Relaxed crystal structures

Ta15C16 (Im-3m), relaxed in r2SCAN:
{"group": "Im-3m", "cell": {"a": 8.898}, "sites": [["Ta", "6b", 0, 0.5, 0.5], ["Ta", "24h", 0, 0.2447, 0.2447], ["C", "12e", 0.2523, 0, 0], ["C", "12d", 0.25, 0, 0.5], ["C", "8c", 0.25, 0.25, 0.25]]}

TaC (I4/mmm), relaxed in r2SCAN:
{"group": "I4/mmm", "cell": {"a": 3.089, "c": 19.277}, "sites": [["Ta", "4e", 0, 0, 0.0811], ["Ta", "4e", 0, 0, 0.3035], ["C", "4e", 0, 0, 0.4593], ["C", "4e", 0, 0, 0.1908]]}

Ta7C6 (I4/mmm), relaxed in r2SCAN:
{"group": "I4/mmm", "cell": {"a": 3.137, "c": 31.124}, "sites": [["Ta", "2a", 0, 0, 0], ["Ta", "4e", 0, 0, 0.141], ["Ta", "4e", 0, 0, 0.2849], ["Ta", "4e", 0, 0, 0.4297], ["C", "4e", 0, 0, 0.0711], ["C", "4e", 0, 0, 0.2134], ["C", "4e", 0, 0, 0.3587]]}

Ta5C4 (I4/mmm), relaxed in r2SCAN:
{"group": "I4/mmm", "cell": {"a": 3.138, "c": 22.067}, "sites": [["Ta", "2a", 0, 0, 0], ["Ta", "4e", 0, 0, 0.1974], ["Ta", "4e", 0, 0, 0.4008], ["C", "4e", 0, 0, 0.0994], ["C", "4e", 0, 0, 0.3009]]}

Ta15C13 (Immm), relaxed in r2SCAN:
{"group": "Immm", "cell": {"a": 3.141, "b": 9.438, "c": 22.153}, "sites": [["Ta", "2a", 0, 0, 0], ["Ta", "4g", 0, 0.3371, 0], ["Ta", "4i", 0, 0, 0.1969], ["Ta", "8l", 0, 0.3334, 0.1984], ["Ta", "4i", 0, 0, 0.4007], ["Ta", "8l", 0, 0.3345, 0.4], ["C", "2c", 0.5, 0.5, 0], ["C", "4i", 0, 0, 0.0987], ["C", "8l", 0, 0.3336, 0.1001], ["C", "4i", 0, 0, 0.2994], ["C", "8l", 0, 0.3337, 0.3009]]}

Ta15C13 (Immm), relaxed in PBEsol:
{"group": "Immm", "cell": {"a": 3.126, "b": 9.391, "c": 22.043}, "sites": [["Ta", "2a", 0, 0, 0], ["Ta", "4g", 0, 0.338, 0], ["Ta", "4i", 0, 0, 0.1972], ["Ta", "8l", 0, 0.3334, 0.1987], ["Ta", "4i", 0, 0, 0.4005], ["Ta", "8l", 0, 0.3343, 0.3997], ["C", "2c", 0.5, 0.5, 0], ["C", "4i", 0, 0, 0.0984], ["C", "8l", 0, 0.3332, 0.1], ["C", "4i", 0, 0, 0.2994], ["C", "8l", 0, 0.3338, 0.3009]]}

Ta15C13 (C2/m), relaxed in r2SCAN:
{"group": "C2/m", "cell": {"a": 5.446, "b": 9.437, "c": 12.984, "beta": 98.17}, "sites": [["Ta", "4i", 0.2143, 0, 0.0951], ["Ta", "8j", 0.1932, 0.3254, 0.0993], ["Ta", "4i", 0.5834, 0, 0.3008], ["Ta", "8j", 0.6079, 0.3253, 0.3013], ["Ta", "2c", 0, 0, 0.5], ["Ta", "4h", 0, 0.3337, 0.5], ["C", "2b", 0, 0.5, 0], ["C", "4g", 0, 0.1669, 0], ["C", "8j", 0.8985, 0.3346, 0.1992], ["C", "4i", 0.2961, 0, 0.399], ["C", "8j", 0.3007, 0.3347, 0.3991]]}

Ta15C13 (R-3m), relaxed in r2SCAN:
{"group": "R-3m", "cell": {"a": 3.147, "c": 114.533}, "sites": [["Ta", "3a", 0, 0, 0], ["Ta", "6c", 0, 0, 0.3557], ["Ta", "6c", 0, 0, 0.7119], ["Ta", "6c", 0, 0, 0.067], ["Ta", "6c", 0, 0, 0.7551], ["Ta", "6c", 0, 0, 0.1101], ["Ta", "6c", 0, 0, 0.4665], ["Ta", "6c", 0, 0, 0.8219], ["C", "6c", 0, 0, 0.678], ["C", "6c", 0, 0, 0.0338], ["C", "6c", 0, 0, 0.3899], ["C", "6c", 0, 0, 0.4322], ["C", "6c", 0, 0, 0.7882], ["C", "6c", 0, 0, 0.1441], ["C", "3b", 0, 0, 0.5]]}

Ta10C9 (C2/m), relaxed in r2SCAN:
{"group": "C2/m", "cell": {"a": 22.417, "b": 3.143, "c": 6.3, "beta": 98.12}, "sites": [["Ta", "4i", 0.1004, 0, 0.0496], ["Ta", "4i", 0.3015, 0, 0.1493], ["Ta", "4i", 0.0993, 0, 0.5499], ["Ta", "4i", 0.3024, 0, 0.6528], ["Ta", "4i", 0.5, 0, 0.2551], ["C", "4i", 0.1993, 0, 0.0997], ["C", "4i", 0.4, 0, 0.201], ["C", "4i", 0.2003, 0, 0.5997], ["C", "4i", 0.4005, 0, 0.6999], ["C", "2c", 0, 0, 0.5]]}

Ta20C19 (C2/m), relaxed in r2SCAN:
{"group": "C2/m", "cell": {"a": 8.911, "b": 8.909, "c": 11.357, "beta": 101.31}, "sites": [["Ta", "4i", 0.2535, 0, -0.0001], ["Ta", "4g", 0, 0.2532, 0], ["Ta", "4i", 0.051, 0, 0.2037], ["Ta", "4i", 0.5504, 0, 0.2021], ["Ta", "8j", 0.2992, 0.2504, 0.1966], ["Ta", "4i", 0.3494, 0, 0.398], ["Ta", "4i", 0.8499, 0, 0.3991], ["Ta", "8j", 0.0995, 0.2497, 0.3979], ["C", "2b", 0, 0.5, 0], ["C", "4e", 0.25, 0.25, 0], ["C", "4i", 0.2999, 0, 0.1997], ["C", "4i", 0.8, 0, 0.2006], ["C", "8j", 0.0499, 0.2501, 0.1996], ["C", "4i", 0.0997, 0, 0.399], ["C", "4i", 0.6003, 0, 0.401], ["C", "8j", 0.35, 0.25, 0.3999]]}

Ta15C14 (Immm), relaxed in r2SCAN:
{"group": "Immm", "cell": {"a": 3.15, "b": 9.456, "c": 22.22}, "sites": [["Ta", "2a", 0, 0, 0], ["Ta", "4g", 0, 0.3277, 0], ["Ta", "4i", 0, 0, 0.1994], ["Ta", "8l", 0, 0.332, 0.1983], ["Ta", "4i", 0, 0, 0.4], ["Ta", "8l", 0, 0.329, 0.4002], ["C", "4h", 0, 0.3326, 0.5], ["C", "4i", 0, 0, 0.1002], ["C", "8l", 0, 0.3345, 0.0995], ["C", "4i", 0, 0, 0.3014], ["C", "8l", 0, 0.3342, 0.2996]]}

Ta10C9 (C2/m), relaxed in r2SCAN:
{"group": "C2/m", "cell": {"a": 5.458, "b": 9.453, "c": 25.937, "beta": 98.15}, "sites": [["Ta", "4i", 0.6858, 0, 0.052], ["Ta", "8j", 0.7061, 0.3256, 0.0502], ["Ta", "4i", 0.1121, 0, 0.1469], ["Ta", "8j", 0.0918, 0.3254, 0.1491], ["Ta", "4i", 0.4814, 0, 0.2505], ["Ta", "8j", 0.5074, 0.3246, 0.2507], ["Ta", "4i", 0.8966, 0, 0.3473], ["Ta", "8j", 0.8989, 0.3335, 0.3494], ["Ta", "4i", 0.3006, 0, 0.4508], ["Ta", "8j", 0.2995, 0.3329, 0.4507], ["C", "4g", 0, 0.3359, 0], ["C", "4i", 0.3989, 0, 0.0995], ["C", "8j", 0.3986, 0.3331, 0.0997], ["C", "8j", 0.7972, 0.3346, 0.1992], ["C", "4i", 0.1956, 0, 0.2987], ["C", "8j", 0.1986, 0.3341, 0.2988], ["C", "4i", 0.6009, 0, 0.3993], ["C", "8j", 0.5978, 0.3344, 0.3994], ["C", "2c", 0, 0, 0.5], ["C", "4h", 0, 0.3333, 0.5]]}

Ta10C9 (R-3m), relaxed in r2SCAN:
{"group": "R-3m", "cell": {"a": 3.15, "c": 76.576}, "sites": [["Ta", "6c", 0, 0, 0.6833], ["Ta", "6c", 0, 0, 0.0508], ["Ta", "6c", 0, 0, 0.4172], ["Ta", "6c", 0, 0, 0.7848], ["Ta", "6c", 0, 0, 0.1506], ["C", "3a", 0, 0, 0], ["C", "6c", 0, 0, 0.367], ["C", "6c", 0, 0, 0.7341], ["C", "6c", 0, 0, 0.1011], ["C", "6c", 0, 0, 0.4684]]}
